Relaxed point defects in Gd2Mo3O12 (P-421m)

Each is one defect in a periodic cell, named by the atoms that it adds and removes. Nearby atoms may have rearranged, and its site needn't be the most stable one. Unless it was free, the lattice is the bulk crystal's, which may come from another functional.

One Mo vacancy (Gd8Mo11O48, net moment 2 μB), relaxed in r2SCAN:
67
Lattice="7.4368 -7.4368 0 -7.4368 -7.4368 0 0 -14.8735 -10.67" pbc="T T T"
Mo 3.601 -25.925 -10.626
Mo 0.078 -14.948 -10.621
O -0.489 -20.981 -9.754
O -2.494 -19.076 -9.654
O 5.15 -19.05 -9.679
O 2.369 -18.298 -9.69
O 0.279 -23.705 -9.559
O 7.248 -20.975 -9.593
O 0.286 -16.355 -9.581
O 2.289 -25.52 -9.525
Gd -1.44 -20.056 -7.871
Gd 1.45 -17.246 -7.876
Gd -1.378 -12.654 -7.87
O 3.733 -16.718 -7.751
Gd -6.174 -17.127 -7.728
O 1.906 -22.317 -7.563
O -2.015 -14.967 -7.643
O -3.729 -20.498 -7.476
O -1.544 -22.329 -7.378
O 3.755 -20.062 -7.353
O 0.922 -19.598 -7.399
O 6.356 -17.791 -7.438
O -1.039 -17.688 -7.389
O 1.473 -14.895 -7.252
O 1.008 -12.044 -7.271
O -3.891 -17.153 -7.075
Mo 2.215 -20.738 -6.854
Mo 5.247 -16.455 -6.88
Mo -2.268 -16.499 -6.818
Mo 2.141 -13.347 -6.752
O 1.531 -17.286 -5.55
O -0.105 -8.936 -5.567
O -1.438 -20.046 -5.486
O -1.222 -12.843 -5.539
O 4.695 -16.522 -5.21
O -2.051 -16.228 -5.101
O -5.206 -13.46 -5.111
O 2.319 -13.286 -4.997
O -0.166 -8.708 -4.275
Mo 1.603 -17.159 -3.803
Mo -1.378 -12.774 -3.794
Mo 5.933 -12.749 -3.741
O 2.972 -9.638 -3.543
O 2.796 -15.903 -3.273
O -2.667 -13.912 -3.293
O -1.803 -11.149 -3.289
O 0.049 -16.681 -3.17
O 4.706 -13.988 -3.241
O -5.312 -11.259 -3.15
O 2.845 -8.391 -3.155
O 0.164 -13.227 -3.063
O 5.443 -11.217 -3.059
O 0.058 -5.784 -3.097
Gd -2.293 -8.915 -2.965
Gd -2.298 -16.345 -2.781
Gd -5.092 -13.55 -2.775
Gd 2.385 -13.688 -2.72
O -1.134 -7.973 -1.25
O 3.078 -12.249 -1.168
O -3.267 -9.822 -1.071
O 3.455 -5.143 -1.068
O 6.163 -7.757 -1.039
O -5.885 -7.288 -0.904
O 1.535 -7.129 -0.881
O 4.122 -9.625 -0.826
Mo -3.656 -11.196 -0.033
Mo 0.045 -7.503 -0.023
